Relaxed crystal structures

BaMo2O2(P2O7)2 (P21/c), relaxed in r2SCAN+U:
{"group": "P2_1/c", "cell": {"a": 6.482, "b": 12.419, "c": 9.184, "beta": 123.85}, "sites": [["Ba", "2a", 0, 0, 0], ["Mo", "4e", 0.4601, 0.1895, 0.6601], ["P", "4e", 0.1238, 0.6931, 0.9338], ["P", "4e", 0.3447, 0.5556, 0.2499], ["O", "4e", 0.1547, 0.211, 0.6627], ["O", "4e", 0.1802, 0.5297, 0.3086], ["O", "4e", 0.1824, 0.5863, 0.0459], ["O", "4e", 0.1884, 0.6719, 0.8001], ["O", "4e", 0.2753, 0.7165, 0.5594], ["O", "4e", 0.326, 0.1542, 0.4516], ["O", "4e", 0.4664, 0.1474, 0.1517], ["O", "4e", 0.4938, 0.5387, 0.7419]]}

Pb2Mo2O(P2O7)2 (P-1), relaxed in r2SCAN+U:
{"group": "P-1", "cell": {"a": 5.529, "b": 7.776, "c": 9.3, "alpha": 77.95, "beta": 77.35, "gamma": 71.74}, "sites": [["Pb", "2i", 0.8554, 0.1272, 0.2782], ["Mo", "2i", 0.9308, 0.2507, 0.8935], ["P", "2i", 0.334, 0.3108, 0.1242], ["P", "2i", 0.442, 0.9037, 0.3054], ["O", "1a", 0, 0, 0], ["O", "2i", 0.3696, 0.1291, 0.2543], ["O", "2i", 0.2027, 0.2832, 0.0095], ["O", "2i", 0.3136, 0.8296, 0.2157], ["O", "2i", 0.6131, 0.32, 0.0707], ["O", "2i", 0.7385, 0.8458, 0.2769], ["O", "2i", 0.1735, 0.4625, 0.2118], ["O", "2i", 0.3293, 0.8865, 0.4678]]}

NaTlRhMo2O3(PO4)3 (Pmmn), relaxed in r2SCAN+U:
{"group": "Pmmn", "origin": 2, "cell": {"a": 10.442, "b": 6.453, "c": 9.037}, "sites": [["Na", "2b", 0.25, 0.75, 0.1697], ["Tl", "2b", 0.25, 0.75, 0.5051], ["Rh", "2a", 0.25, 0.25, 0.932], ["Mo", "4f", 0.4244, 0.25, 0.2766], ["P", "2b", 0.25, 0.75, 0.8497], ["P", "4f", 0.5115, 0.75, 0.3292], ["O", "2a", 0.25, 0.25, 0.3384], ["O", "4f", 0.3824, 0.25, 0.0904], ["O", "4f", 0.3666, 0.25, 0.7565], ["O", "4f", 0.4666, 0.25, 0.5026], ["O", "4f", 0.6288, 0.25, 0.2489], ["O", "4e", 0.25, 0.5631, 0.9549], ["O", "8g", 0.4239, 0.5637, 0.2902]]}

NaTlRhMo2O3(PO4)3 (P1), relaxed in r2SCAN+U:
{"group": "P1", "cell": {"a": 6.402, "b": 8.977, "c": 10.386, "alpha": 90.44, "beta": 91.07, "gamma": 90.92}, "sites": [["Na", "1a", 0, 0, 0], ["Na", "1a", 0.2007, 0.9285, 0.4065], ["Tl", "1a", 0.0601, 0.435, 0.1428], ["Tl", "1a", 0.3144, 0.4401, 0.6609], ["Rh", "1a", 0.4447, 0.8749, 0.1583], ["Rh", "1a", 0.924, 0.0027, 0.642], ["Mo", "1a", 0.4449, 0.2062, 0.9659], ["Mo", "1a", 0.4533, 0.2335, 0.3209], ["Mo", "1a", 0.9154, 0.6434, 0.4854], ["Mo", "1a", 0.9322, 0.6775, 0.8368], ["P", "1a", 0.4302, 0.6135, 0.3972], ["P", "1a", 0.438, 0.6121, 0.9301], ["P", "1a", 0.4402, 0.0909, 0.6387], ["P", "1a", 0.9284, 0.7815, 0.1682], ["P", "1a", 0.9316, 0.274, 0.8688], ["P", "1a", 0.9424, 0.2603, 0.4079], ["O", "1a", 0.1264, 0.8804, 0.1877], ["O", "1a", 0.127, 0.2216, 0.946], ["O", "1a", 0.1343, 0.2223, 0.3251], ["O", "1a", 0.2351, 0.6513, 0.475], ["O", "1a", 0.2396, 0.6629, 0.8535], ["O", "1a", 0.24, 0.9978, 0.6195], ["O", "1a", 0.3968, 0.4603, 0.3314], ["O", "1a", 0.3976, 0.0101, 0.0064], ["O", "1a", 0.4354, 0.6754, 0.0656], ["O", "1a", 0.4368, 0.1844, 0.7647], ["O", "1a", 0.4395, 0.272, 0.1327], ["O", "1a", 0.442, 0.4432, 0.9281], ["O", "1a", 0.4584, 0.2012, 0.5216], ["O", "1a", 0.4626, 0.0453, 0.28], ["O", "1a", 0.4804, 0.7455, 0.3148], ["O", "1a", 0.6129, 0.593, 0.4955], ["O", "1a", 0.6149, 0.9782, 0.6444], ["O", "1a", 0.6276, 0.6721, 0.8539], ["O", "1a", 0.7519, 0.2003, 0.9485], ["O", "1a", 0.7559, 0.2822, 0.311], ["O", "1a", 0.7558, 0.8971, 0.151], ["O", "1a", 0.8903, 0.1249, 0.4856], ["O", "1a", 0.905, 0.6699, 0.2773], ["O", "1a", 0.9107, 0.8418, 0.5089], ["O", "1a", 0.9201, 0.4428, 0.8769], ["O", "1a", 0.9301, 0.6177, 0.6743], ["O", "1a", 0.9314, 0.2123, 0.7334], ["O", "1a", 0.9412, 0.8698, 0.7984], ["O", "1a", 0.9451, 0.7001, 0.0359], ["O", "1a", 0.9793, 0.4084, 0.4771]]}

NaTlRhMo2O3(PO4)3 (P21/m), relaxed in r2SCAN+U:
{"group": "P2_1/m", "cell": {"a": 6.487, "b": 10.388, "c": 8.975, "beta": 91.34}, "sites": [["Na", "2e", 0.2479, 0.25, 0.1733], ["Tl", "2e", 0.4525, 0.25, 0.5346], ["Rh", "2e", 0.7409, 0.25, 0.9287], ["Mo", "4f", 0.2437, 0.5733, 0.7265], ["P", "2e", 0.2333, 0.25, 0.8471], ["P", "4f", 0.2531, 0.5063, 0.3306], ["O", "2e", 0.0526, 0.25, 0.9552], ["O", "2e", 0.4263, 0.25, 0.9506], ["O", "2e", 0.7548, 0.25, 0.3355], ["O", "4f", 0.0667, 0.08, 0.2904], ["O", "4f", 0.2296, 0.1279, 0.7492], ["O", "4f", 0.2548, 0.6157, 0.9137], ["O", "4f", 0.2567, 0.53, 0.4995], ["O", "4f", 0.2568, 0.632, 0.2481], ["O", "4f", 0.4394, 0.0784, 0.2884]]}

NaTlRhMo2O3(PO4)3 (P-1), relaxed in r2SCAN+U:
{"group": "P-1", "cell": {"a": 6.498, "b": 10.241, "c": 9.089, "alpha": 89.57, "beta": 91.86, "gamma": 89.86}, "sites": [["Na", "2i", 0.2511, 0.2545, 0.1627], ["Tl", "2i", 0.4486, 0.2444, 0.5282], ["Rh", "2i", 0.7565, 0.0675, 0.2908], ["Mo", "2i", 0.7583, 0.4219, 0.2803], ["Mo", "2i", 0.7446, 0.241, 0.9449], ["P", "2i", 0.2355, 0.249, 0.8393], ["P", "2i", 0.2538, 0.5086, 0.3232], ["P", "2i", 0.252, 0.9999, 0.326], ["O", "2i", 0.0573, 0.2508, 0.9457], ["O", "2i", 0.4297, 0.2468, 0.9405], ["O", "2i", 0.757, 0.2559, 0.3297], ["O", "2i", 0.7515, 0.1208, 0.0825], ["O", "2i", 0.7459, 0.3884, 0.078], ["O", "2i", 0.0671, 0.0896, 0.2868], ["O", "2i", 0.0698, 0.423, 0.2751], ["O", "2i", 0.2261, 0.133, 0.7341], ["O", "2i", 0.2338, 0.3777, 0.7483], ["O", "2i", 0.2521, 0.5368, 0.487], ["O", "2i", 0.2648, 0.9627, 0.488], ["O", "2i", 0.2578, 0.6321, 0.2289], ["O", "2i", 0.2543, 0.8784, 0.2312], ["O", "2i", 0.4389, 0.0863, 0.2835], ["O", "2i", 0.4427, 0.4256, 0.2826]]}

LiTlRhMo2O3(PO4)3 (P21/m), relaxed in r2SCAN+U:
{"group": "P2_1/m", "cell": {"a": 6.494, "b": 10.302, "c": 8.882, "beta": 91.34}, "sites": [["Li", "2e", 0.2124, 0.25, 0.1652], ["Tl", "2e", 0.4515, 0.25, 0.5375], ["Rh", "2e", 0.7375, 0.25, 0.9312], ["Mo", "4f", 0.2402, 0.5738, 0.7243], ["P", "2e", 0.2301, 0.25, 0.854], ["P", "4f", 0.2543, 0.5012, 0.3268], ["O", "2e", 0.0507, 0.25, 0.9652], ["O", "2e", 0.4218, 0.25, 0.9598], ["O", "2e", 0.7603, 0.25, 0.3429], ["O", "4f", 0.0735, 0.0882, 0.2789], ["O", "4f", 0.2243, 0.1278, 0.7545], ["O", "4f", 0.2572, 0.6154, 0.913], ["O", "4f", 0.246, 0.5244, 0.4978], ["O", "4f", 0.2585, 0.6294, 0.2462], ["O", "4f", 0.4441, 0.0821, 0.2901]]}

KTlRhMo2O3(PO4)3 (P21/m), relaxed in r2SCAN+U:
{"group": "P2_1/m", "cell": {"a": 6.464, "b": 10.534, "c": 9.149, "beta": 91.03}, "sites": [["K", "2e", 0.2502, 0.25, 0.1736], ["Tl", "2e", 0.4526, 0.25, 0.527], ["Rh", "2e", 0.7432, 0.25, 0.9258], ["Mo", "4f", 0.2448, 0.5724, 0.7283], ["P", "2e", 0.2358, 0.25, 0.8339], ["P", "4f", 0.2515, 0.5155, 0.3358], ["O", "2e", 0.0535, 0.25, 0.9391], ["O", "2e", 0.4294, 0.25, 0.9341], ["O", "2e", 0.7515, 0.25, 0.3251], ["O", "4f", 0.0633, 0.0696, 0.2997], ["O", "4f", 0.2329, 0.1282, 0.7393], ["O", "4f", 0.2529, 0.6155, 0.9126], ["O", "4f", 0.2556, 0.5419, 0.5], ["O", "4f", 0.2538, 0.6357, 0.248], ["O", "4f", 0.4422, 0.0664, 0.2965]]}

TlAgRhMo2O3(PO4)3 (P21/m), relaxed in r2SCAN+U:
{"group": "P2_1/m", "cell": {"a": 6.486, "b": 10.465, "c": 9.02, "beta": 91.29}, "sites": [["Ag", "2e", 0.2507, 0.25, 0.1762], ["Tl", "2e", 0.4406, 0.25, 0.5241], ["Rh", "2e", 0.7452, 0.25, 0.9279], ["Mo", "4f", 0.2444, 0.5732, 0.7277], ["P", "2e", 0.2372, 0.25, 0.8429], ["P", "4f", 0.2519, 0.5109, 0.3325], ["O", "2e", 0.0563, 0.25, 0.9512], ["O", "2e", 0.4309, 0.25, 0.9457], ["O", "2e", 0.7512, 0.25, 0.3313], ["O", "4f", 0.0648, 0.0764, 0.2969], ["O", "4f", 0.2328, 0.1283, 0.7464], ["O", "4f", 0.2517, 0.6158, 0.9139], ["O", "4f", 0.2599, 0.5345, 0.5], ["O", "4f", 0.2495, 0.634, 0.248], ["O", "4f", 0.4403, 0.0712, 0.2885]]}

NaTlRhMo2O3(PO4)3 (Pmn21), relaxed in r2SCAN+U:
{"group": "Pmn2_1", "cell": {"a": 10.401, "b": 8.985, "c": 6.481}, "sites": [["Na", "2a", 0, 0.1756, 0.2439], ["Tl", "2a", 0, 0.5316, 0.4472], ["Rh", "2a", 0, 0.9286, 0.7432], ["Mo", "4b", 0.1769, 0.2725, 0.7538], ["P", "2a", 0, 0.8494, 0.2419], ["P", "4b", 0.2572, 0.3313, 0.2493], ["O", "2a", 0, 0.9544, 0.0551], ["O", "2a", 0, 0.9552, 0.4294], ["O", "2a", 0, 0.3326, 0.7516], ["O", "4b", 0.1685, 0.2931, 0.065], ["O", "4b", 0.1752, 0.2867, 0.4382], ["O", "4b", 0.1219, 0.7516, 0.2435], ["O", "4b", 0.1346, 0.0855, 0.7495], ["O", "4b", 0.2807, 0.5001, 0.2511], ["O", "4b", 0.3823, 0.2485, 0.2354]]}

NaTlRhMo2O3(PO4)3 (P21/m), relaxed in r2SCANh:
{"group": "P2_1/m", "cell": {"a": 6.423, "b": 10.316, "c": 9.043, "beta": 91.22}, "sites": [["Na", "2e", 0.2478, 0.25, 0.1725], ["Tl", "2e", 0.4527, 0.25, 0.5413], ["Rh", "2e", 0.7415, 0.25, 0.935], ["Mo", "4f", 0.2456, 0.5741, 0.7304], ["P", "2e", 0.2361, 0.25, 0.852], ["P", "4f", 0.2526, 0.5077, 0.3328], ["O", "2e", 0.0534, 0.25, 0.9566], ["O", "2e", 0.428, 0.25, 0.9548], ["O", "2e", 0.7543, 0.25, 0.3134], ["O", "4f", 0.0633, 0.0788, 0.291], ["O", "4f", 0.2354, 0.1275, 0.753], ["O", "4f", 0.2547, 0.604, 0.9203], ["O", "4f", 0.2565, 0.53, 0.4991], ["O", "4f", 0.2578, 0.6305, 0.2468], ["O", "4f", 0.4419, 0.0781, 0.2899]]}
